Relaxed structures: Im-3m W(110) on I41/amd HfSiO4(101)

4 cells of W(110) on 1 of HfSiO4(101), with [1-11] along [1-1-1]; the film is strained by +3.8% and −0.8% in the plane and −0.9% along its normal. The learned potential PET-MAD placed the film on the substrate, for up to three pairs of terminations. DFT then relaxed up to 6 Å on each side of the interface, with the rest of the substrate held and the rest of the film rigid, and the same atoms of each slab alone.

The interface (10 Hf, 40 O, 10 Si and 24 W atoms), relaxed in r2SCAN+rVV10:
84
Lattice="5.5123 0 0 1.6124 5.2712 0 0 0 48" pbc="T T F"
O 5.481 1.599 7.191
O 3.131 4.772 7.19
Hf 4.502 3.33 7.361
O 2.877 2.126 7.65
Si 0.278 0.205 7.931
O 6.062 4.485 8.008
Si 2.955 2.187 9.228
O 4.289 3.175 9.374
O 0.404 0.3 9.61
O 3.137 0.805 10.038
O 1.688 2.768 10.038
Hf 5.818 4.306 10.326
Hf 1.39 1.03 11.399
O 5.473 2.537 11.748
O 4.026 4.492 11.748
O 6.779 5.015 12.012
O 2.858 2.115 12.502
Si 4.162 3.079 12.522
O 1.097 0.812 13.644
Si 6.918 5.118 13.625
O 4.301 3.182 14.135
O 4.002 0.392 14.421
O 1.545 3.712 14.421
Hf 2.55 1.886 14.728
Hf 5.306 3.925 15.83
O 2.241 0.149 16.137
O 0.798 2.1 16.137
O 3.554 2.63 16.423
Si 0.937 0.693 16.933
O 6.758 5 16.914
Si 3.693 2.733 18.036
O 4.997 3.697 18.056
O 1.077 0.796 18.546
O 3.833 1.326 18.833
O 2.389 3.277 18.833
Hf 6.449 4.772 19.139
Hf 2.081 1.54 20.242
O 6.141 3.034 20.548
O 4.698 4.985 20.548
O 0.329 0.244 20.834
O 3.533 2.614 21.325
Si 4.837 3.579 21.345
Si 0.469 0.347 22.447
O 1.773 1.312 22.467
O 4.97 3.677 22.965
O 4.659 0.884 23.213
O 2.208 4.197 23.213
Hf 3.228 2.388 23.561
Hf 5.977 4.422 24.633
O 2.969 0.679 25.002
O 1.517 2.64 25.001
O 4.218 3.121 25.296
O 0.375 0.277 25.577
Si 1.68 1.243 25.815
Si 4.339 3.21 26.923
O 5.649 4.179 26.918
O 1.764 1.306 27.428
Hf 0.045 0.034 27.683
O 4.582 1.821 27.703
O 3.082 3.85 27.703
W 1.907 1.412 29.831
W 4.682 1.516 29.902
W 2.819 4.034 29.902
W 5.579 4.128 29.984
W 0.189 0.141 32.103
W 2.936 0.147 32.069
W 0.999 2.765 32.069
W 3.739 2.766 32.081
W 1.971 1.459 34.29
W 4.724 1.454 34.292
W 2.772 4.093 34.292
W 5.524 4.088 34.288
W 0.186 0.138 36.505
W 2.942 0.138 36.505
W 0.992 2.773 36.505
W 3.748 2.773 36.505
W 1.969 1.454 38.713
W 4.725 1.454 38.713
W 2.775 4.09 38.713
W 5.531 4.09 38.713
W 0.188 0.133 40.84
W 2.944 0.133 40.84
W 0.994 2.769 40.84
W 3.75 2.769 40.84

The slab of I41/amd HfSiO4(101) alone (10 Hf, 40 O and 10 Si atoms), relaxed in r2SCAN+rVV10:
60
Lattice="5.5123 0 0 1.6124 5.2712 0 0 0 33.6" pbc="T T F"
O 5.481 1.599 6.502
O 3.131 4.772 6.501
Hf 4.502 3.33 6.671
O 2.877 2.126 6.96
Si 0.278 0.205 7.242
O 6.062 4.485 7.319
Si 2.955 2.187 8.538
O 4.289 3.175 8.685
O 0.404 0.3 8.921
O 3.137 0.805 9.349
O 1.688 2.768 9.349
Hf 5.818 4.306 9.636
Hf 1.39 1.03 10.71
O 5.473 2.537 11.059
O 4.026 4.492 11.059
O 6.779 5.015 11.322
O 2.858 2.115 11.813
Si 4.162 3.079 11.832
Si 6.918 5.118 12.935
O 1.097 0.812 12.955
O 4.301 3.182 13.445
O 4.002 0.392 13.732
O 1.545 3.712 13.732
Hf 2.55 1.886 14.038
Hf 5.306 3.925 15.141
O 2.241 0.149 15.447
O 0.798 2.1 15.447
O 3.554 2.63 15.734
Si 0.937 0.693 16.244
O 6.758 5 16.224
Si 3.693 2.733 17.346
O 4.997 3.697 17.366
O 1.077 0.796 17.857
O 3.833 1.326 18.143
O 2.389 3.277 18.143
Hf 6.449 4.772 18.449
Hf 2.081 1.54 19.552
O 6.141 3.034 19.858
O 4.698 4.985 19.858
O 0.329 0.244 20.145
O 3.533 2.614 20.636
Si 4.837 3.579 20.655
Si 0.469 0.347 21.758
O 1.773 1.312 21.777
O 4.962 3.672 22.278
O 4.667 0.887 22.535
O 2.213 4.204 22.535
Hf 3.234 2.393 22.879
Hf 5.935 4.391 23.952
O 2.933 0.652 24.239
O 1.481 2.614 24.239
O 4.215 3.119 24.678
O 0.333 0.245 24.911
Si 1.667 1.233 25.049
Si 4.349 3.218 26.35
O 5.689 4.21 26.275
O 1.747 1.291 26.627
Hf 0.123 0.09 26.926
O 4.659 1.826 27.099
O 3.108 3.92 27.1

The strained slab of Im-3m W(110) alone (24 W atoms), relaxed in r2SCAN+rVV10:
24
Lattice="5.5123 0 0 1.6124 5.2712 0 0 0 24" pbc="T T F"
W 1.939 1.433 6.54
W 4.697 1.433 6.54
W 2.746 4.069 6.54
W 5.502 4.068 6.54
W 0.157 0.117 8.675
W 2.913 0.117 8.675
W 0.963 2.753 8.675
W 3.719 2.753 8.675
W 1.938 1.435 10.898
W 4.694 1.435 10.898
W 2.744 4.071 10.898
W 5.5 4.071 10.898
W 0.156 0.118 13.108
W 2.912 0.118 13.108
W 0.962 2.754 13.108
W 3.719 2.754 13.108
W 1.94 1.434 15.316
W 4.696 1.434 15.316
W 2.746 4.07 15.316
W 5.502 4.07 15.316
W 0.159 0.113 17.443
W 2.915 0.113 17.443
W 0.965 2.749 17.443
W 3.721 2.749 17.443
